Relaxed point defects in In2Te5O13 (P-1)

Each is one defect in a periodic cell, named by the atoms that it adds and removes. Nearby atoms may have rearranged, and its site needn't be the most stable one. Unless it was free, the lattice is the bulk crystal's, which may come from another functional.

In in place of one Te atom (In13O78Te29, charge -1), loosely relaxed in r2SCAN+rVV10:
120
Lattice="-9.0262 -8.245 -0.0059 7.3741 0.4807 10.4061 -10.9417 8.3429 0.0102" pbc="T T T"
O -9.68 1.539 0.074
O -2.987 1.464 0.09
O -16.288 1.709 0.177
Te -9.41 -3.056 0.308
Te -13.782 5.136 0.308
Te -7.095 5.201 0.276
O -7.846 -5.401 0.532
O -12.153 2.823 0.487
O -5.477 2.774 0.471
O -7.582 0.044 0.819
O -0.873 0.031 0.913
O -14.169 0.122 0.906
In -5.884 -1.345 0.993
Te -12.639 -1.051 1.036
O -5.435 -3.868 1.148
Te -10.264 7.232 1.058
O -12.059 -4.145 1.216
O -9.728 4.149 1.225
O -18.276 0.349 1.9
O -11.629 0.285 1.913
In -9.358 0.458 1.948
O -4.899 0.229 1.985
In -2.8 0.449 2.031
In -16.034 0.563 1.98
O -7.861 2.371 2.245
O -10.27 -5.939 2.258
O -14.521 2.492 2.259
O -9.329 -1.679 2.409
O -2.662 -1.745 2.394
O -7.013 6.634 2.404
In -5.746 2.12 2.52
In -8.163 -6.029 2.566
In -12.406 2.303 2.565
O -13.245 -1.679 2.908
O -10.824 6.618 2.949
O -6.041 -5.988 3.031
O -6.51 -1.938 2.971
O -10.324 2.199 3.067
Te -9.018 3.571 3.109
Te -2.351 3.572 3.117
Te -4.706 -4.662 3.178
O -3.688 2.256 3.158
O -5.891 4.231 3.161
O -8.374 -4.078 3.309
O -12.445 4.284 3.309
Te -8.167 -2.279 3.803
Te -1.517 -2.251 3.81
Te -5.849 5.991 3.758
O -8.58 0.148 4.03
O -15.267 0.222 4.035
O -1.937 0.109 4.061
O 0.547 1.33 4.511
O -12.788 1.462 4.53
O -6.132 1.42 4.563
O -4.147 -5.396 4.939
Te -4.802 -0.582 4.971
Te 1.905 -0.632 4.992
Te -11.448 -0.537 4.982
O -1.778 2.844 4.976
O -8.482 2.863 4.953
Te -7.791 1.123 5.437
Te -14.432 1.17 5.431
O -8.315 5.969 5.442
O -10.789 -2.27 5.477
O -4.092 -2.312 5.473
Te -1.091 1.113 5.453
O -6.446 -0.859 5.89
O 0.267 -0.934 5.897
O -13.11 -0.777 5.895
O 2.734 0.348 6.371
O -3.997 0.427 6.362
O -10.616 0.457 6.353
Te -6.828 -5.471 6.626
Te -4.39 2.807 6.594
Te -11.076 2.864 6.658
O -6.828 -3.68 7.205
O -4.482 4.594 7.163
O -0.255 -3.719 7.254
Te -10.152 -2.996 7.307
Te -3.461 -3.001 7.311
O -8.884 -1.593 7.328
O -2.196 -1.607 7.288
O 0.541 2.25 7.308
Te -7.716 5.238 7.274
O -6.5 6.681 7.363
O -12.69 2.232 7.477
O -6.013 2.243 7.458
In -6.78 -1.685 7.854
In -0.108 -1.679 7.892
In -4.425 6.599 7.874
O -9.895 2.286 8.025
O -3.245 2.267 7.998
O 1.983 -1.996 8.113
O 3.288 2.188 8.099
O -4.659 -1.821 8.166
O -2.323 6.446 8.159
In -9.861 0.128 8.417
In -3.194 0.097 8.415
In 3.408 0.033 8.473
O -7.61 0.336 8.508
O -1.011 0.277 8.497
O 5.659 0.256 8.548
O -2.706 -3.516 9.177
O -7.07 4.673 9.171
O -0.468 4.722 9.194
Te -2.344 -6.658 9.404
O 1.483 0.237 9.397
Te -6.589 1.677 9.356
O -11.736 0.527 9.518
O -5.061 0.509 9.502
Te 0.026 1.477 9.544
O -7.058 -2.166 9.932
O -0.288 -2.151 10.027
O -4.755 6.133 9.954
Te -5.45 -4.621 10.115
Te 1.187 -4.508 10.14
Te -3.096 3.698 10.123
O -9.548 -0.881 10.295
O -2.87 -0.923 10.316
O 3.544 -1.123 10.357

In in place of one Te atom (In13O78Te29, charge -2, atomic moments summing to 0.7 μB), loosely relaxed in r2SCAN+rVV10:
120
Lattice="-9.0262 -8.245 -0.0059 7.3741 0.4807 10.4061 -10.9417 8.3429 0.0102" pbc="T T T"
O -16.337 1.526 0.13
O -9.729 1.502 0.099
Te -9.427 -3.077 0.306
Te -7.034 5.034 0.27
Te -13.754 5.194 0.28
O -5.743 2.898 0.388
O -7.866 -5.489 0.53
O -12.202 2.795 0.49
O -0.826 -0.015 0.919
O -14.177 0.095 0.896
O -7.527 0.085 0.908
Te -10.115 7.194 0.947
Te -12.644 -1.071 1.035
Te -6.004 -1.09 1.013
O -11.875 -3.966 1.126
O -5.433 -4.187 1.241
O -9.785 4.133 1.22
O -18.248 0.311 1.899
O -11.654 0.275 1.928
O -4.992 0.264 1.871
In -2.766 0.441 1.952
In -16.023 0.518 2.024
In -9.415 0.483 1.973
O -10.252 -5.899 2.23
O -14.566 2.402 2.286
O -7.967 2.386 2.258
O -2.696 -1.705 2.377
In -5.832 2.298 2.418
O -9.404 -1.66 2.459
O -7.04 6.631 2.481
In -8.159 -6.03 2.579
In -12.461 2.283 2.573
O -3.726 2.273 2.843
Te -11.454 -4.593 2.899
O -13.254 -1.692 2.897
O -6.602 -1.693 2.905
O -10.843 6.601 2.998
O -6.078 -6.092 3.123
Te -4.779 -4.714 3.126
O -10.392 2.214 3.111
Te -9.108 3.604 3.121
O -12.52 4.291 3.233
O -5.902 4.271 3.247
O -8.206 -4.013 3.275
Te -1.531 -2.257 3.785
Te -8.207 -2.224 3.82
Te -5.848 6.051 3.823
O -2.027 0.149 4.018
O -15.227 0.204 4.084
O -8.635 0.173 4.052
O -6.144 1.442 4.434
O 0.459 1.419 4.542
O -12.78 1.451 4.541
O -8.472 2.911 4.93
O -4.182 -5.425 4.969
Te -4.781 -0.611 4.975
Te 1.849 -0.582 4.991
Te -11.419 -0.509 4.994
O -1.955 2.831 4.989
O -10.687 -2.243 5.438
Te -7.757 1.183 5.39
Te -1.221 1.152 5.416
O -8.336 6.042 5.444
O -4.163 -2.34 5.491
Te -14.41 1.201 5.486
O 0.232 -0.915 5.893
O -13.066 -0.826 5.886
O -6.452 -0.825 5.863
O -3.979 0.409 6.348
O 2.686 0.414 6.385
O -10.616 0.454 6.395
Te -6.796 -5.453 6.585
Te -4.363 2.807 6.567
Te -11.12 2.863 6.652
O -6.997 -3.654 7.1
O -4.373 4.593 7.119
O -0.073 -3.698 7.23
O -1.852 -5.958 7.321
Te -10.122 -2.988 7.269
O -2.246 -1.628 7.337
Te -7.811 5.309 7.302
O -6.497 6.666 7.327
Te -3.527 -3.06 7.387
O -8.88 -1.569 7.362
O 0.634 2.202 7.46
O -5.982 2.287 7.484
In -6.781 -1.665 7.834
In -0.153 -1.696 7.864
O -3.184 2.246 7.946
In -4.41 6.588 7.852
O -5.63 -5.953 8
O 1.98 -1.813 8.138
O -10.024 2.263 8.115
O -2.312 6.398 8.141
O -4.683 -1.766 8.17
In -3.168 0.1 8.432
In -9.855 0.126 8.486
In 3.487 0.095 8.45
O 5.712 0.222 8.502
O -7.598 0.347 8.488
O -0.933 0.299 8.507
O -2.68 -3.544 9.177
O -0.462 4.65 9.169
O -7.122 4.729 9.175
Te -6.586 1.678 9.361
Te 0.065 1.672 9.372
O -5.045 0.541 9.5
O 1.603 0.508 9.52
Te -2.539 -6.698 9.604
O -11.737 0.422 9.585
In -5.498 -4.573 9.923
O -7.056 -2.195 9.895
O -4.693 6.046 9.917
O -0.358 -2.154 9.963
Te 1.174 -4.666 10.137
Te -3.143 3.666 10.136
O -9.577 -1 10.319
O 3.748 -1.011 10.287
O -2.877 -0.927 10.326
O 4.568 1.757 10.36
